Relaxed structures: P63/mmc K3As(10-10) on P63mc ZnO(11-20)

1 cell of K3As(10-10) on 2 of ZnO(11-20), with [1-210] along [1-100]; the film is strained by +2.3% and −2.7% in the plane and +0.9% along its normal. The learned potential PET-MAD placed the film on the substrate, for up to three pairs of terminations. DFT then relaxed up to 6 Å on each side of the interface, with the rest of the substrate held and the rest of the film rigid, and the same atoms of each slab alone.

The interface (10 As, 30 K, 56 O and 56 Zn atoms), relaxed in r2SCAN+rVV10:
152
Lattice="0 5.5981 0 -10.4037 0 0 0 0 60.48" pbc="T T F"
O -7.161 0.98 6.648
O -1.96 0.98 6.648
O -9.762 4.628 6.65
O -4.56 4.628 6.65
Zn -5.339 0.711 6.893
Zn -0.137 0.711 6.893
Zn -7.939 4.895 6.896
Zn -2.737 4.895 6.896
Zn -7.803 1.911 8.218
Zn -2.601 1.911 8.218
Zn -5.202 3.692 8.217
Zn 0 3.692 8.217
O -9.773 1.843 8.269
O -4.571 1.843 8.269
O -7.171 3.761 8.268
O -1.97 3.761 8.268
O -7.186 0.95 9.866
Zn -5.211 0.916 9.899
O -1.984 0.95 9.866
Zn -0.009 0.916 9.899
O -9.786 4.651 9.867
Zn -7.811 4.683 9.901
O -4.584 4.651 9.867
Zn -2.61 4.683 9.901
O -9.776 1.866 11.489
Zn -7.801 1.866 11.489
O -4.574 1.866 11.489
Zn -2.599 1.866 11.489
Zn -10.402 3.732 11.489
O -7.175 3.732 11.489
Zn -5.2 3.732 11.489
O -1.974 3.732 11.489
Zn -10.402 0.933 13.105
O -7.175 0.933 13.105
Zn -5.2 0.933 13.105
O -1.974 0.933 13.105
O -9.776 4.665 13.105
Zn -7.801 4.665 13.105
O -4.574 4.665 13.105
Zn -2.599 4.665 13.105
O -9.776 1.866 14.721
Zn -7.801 1.866 14.721
O -4.574 1.866 14.721
Zn -2.599 1.866 14.721
Zn -10.402 3.732 14.721
O -7.175 3.732 14.721
Zn -5.2 3.732 14.721
O -1.974 3.732 14.721
Zn -10.402 0.933 16.337
O -7.175 0.933 16.337
Zn -5.2 0.933 16.337
O -1.974 0.933 16.337
O -9.776 4.665 16.337
Zn -7.801 4.665 16.337
O -4.574 4.665 16.337
Zn -2.599 4.665 16.337
O -9.776 1.866 17.953
Zn -7.801 1.866 17.953
O -4.574 1.866 17.953
Zn -2.599 1.866 17.953
Zn -10.402 3.732 17.953
O -7.175 3.732 17.953
Zn -5.2 3.732 17.953
O -1.974 3.732 17.953
Zn -10.402 0.933 19.569
O -7.175 0.933 19.569
Zn -5.2 0.933 19.569
O -1.974 0.933 19.569
O -9.776 4.665 19.569
Zn -7.801 4.665 19.569
O -4.574 4.665 19.569
Zn -2.599 4.665 19.569
O -9.776 1.866 21.185
Zn -7.801 1.866 21.185
O -4.574 1.866 21.185
Zn -2.599 1.866 21.185
Zn -10.402 3.732 21.185
O -7.175 3.732 21.185
Zn -5.2 3.732 21.185
O -1.974 3.732 21.185
O -7.16 0.919 22.769
Zn -5.181 0.909 22.787
O -1.981 0.917 22.798
Zn -0.012 0.936 22.787
Zn -2.631 4.649 22.804
O -9.764 4.683 22.777
Zn -7.785 4.661 22.792
O -4.601 4.626 22.854
Zn -7.84 1.9 24.282
Zn -0.041 3.75 24.331
O -4.566 1.835 24.404
O -9.812 1.883 24.416
Zn -2.599 1.88 24.377
O -7.188 3.745 24.426
Zn -5.2 3.702 24.523
O -2.01 3.761 24.466
O -7.17 0.995 25.932
O -9.766 4.702 25.947
Zn -5.188 0.855 25.996
O -2.002 0.952 26.047
Zn -7.772 4.759 26.024
Zn -0.035 0.923 26.069
Zn -2.725 4.717 26.095
O -4.665 4.571 26.21
Zn -7.939 2.305 27.052
Zn -0.189 3.524 27.193
Zn -2.88 2.097 27.352
O -4.682 1.795 27.6
O -9.704 1.918 27.598
O -1.978 3.736 27.644
O -7.249 3.907 27.699
Zn -5.282 3.604 28.137
K -6.454 0.668 29.043
K -8.724 3.512 30.062
K -1.847 3.993 30.197
As -5.213 3.762 30.594
K -3.474 1.036 31.563
As -0.045 0.93 31.964
K -7.074 0.889 32.38
K -0.158 3.729 33.622
K -5.157 3.742 33.766
K -8.95 0.932 35.412
K -2.043 0.944 35.413
As -5.496 0.939 35.463
As -0.295 3.74 37.047
K -7.248 3.746 37.096
K -3.749 3.726 37.097
K -5.499 0.936 38.788
K -0.303 0.941 38.75
K -8.95 3.731 40.441
K -2.043 3.744 40.443
As -5.496 3.738 40.493
K -7.248 0.947 42.126
K -3.749 0.927 42.127
As -0.295 0.941 42.076
K -5.499 3.735 43.818
K -0.303 3.74 43.78
K -8.95 0.932 45.471
As -5.496 0.939 45.522
K -2.043 0.944 45.473
As -0.295 3.74 47.106
K -7.248 3.746 47.156
K -3.749 3.726 47.157
K -0.309 0.942 48.73
K -5.503 0.931 48.956
K -8.952 3.74 50.451
K -2.051 3.742 50.466
As -5.505 3.733 50.7
As -0.299 0.946 52.006
K -7.318 0.943 52.282
K -3.686 0.944 52.291
K -0.276 3.749 53.842

The strained slab of P63/mmc K3As(10-10) alone (10 As and 30 K atoms), relaxed in r2SCAN+rVV10:
40
Lattice="0 5.5981 0 -10.4037 0 0 0 0 38.4" pbc="T T F"
K -5.472 0.947 6.64
K -8.882 3.738 8.184
K -2.105 3.741 8.225
As -5.504 3.745 8.474
As -0.306 0.924 9.785
K -7.253 0.932 10.004
K -3.758 0.931 10.037
K -0.29 3.723 11.538
K -5.53 3.728 11.743
K -8.945 0.925 13.329
K -2.038 0.938 13.331
As -5.49 0.932 13.38
K -7.242 3.739 15.013
K -3.744 3.719 15.015
As -0.29 3.733 14.964
K -5.494 0.929 16.706
K -0.297 0.934 16.668
K -8.945 3.724 18.359
As -5.49 3.731 18.41
K -2.038 3.737 18.36
K -7.242 0.94 20.043
K -3.744 0.92 20.045
As -0.29 0.934 19.994
K -5.494 3.728 21.735
K -0.297 3.733 21.697
K -8.945 0.925 23.389
As -5.49 0.932 23.44
K -2.038 0.938 23.39
As -0.29 3.733 25.024
K -7.242 3.739 25.073
K -3.744 3.719 25.074
K -0.303 0.935 26.647
K -5.497 0.925 26.873
K -8.947 3.733 28.369
K -2.046 3.735 28.384
As -5.499 3.727 28.617
As -0.294 0.939 29.924
K -7.313 0.936 30.199
K -3.681 0.938 30.208
K -0.271 3.742 31.76
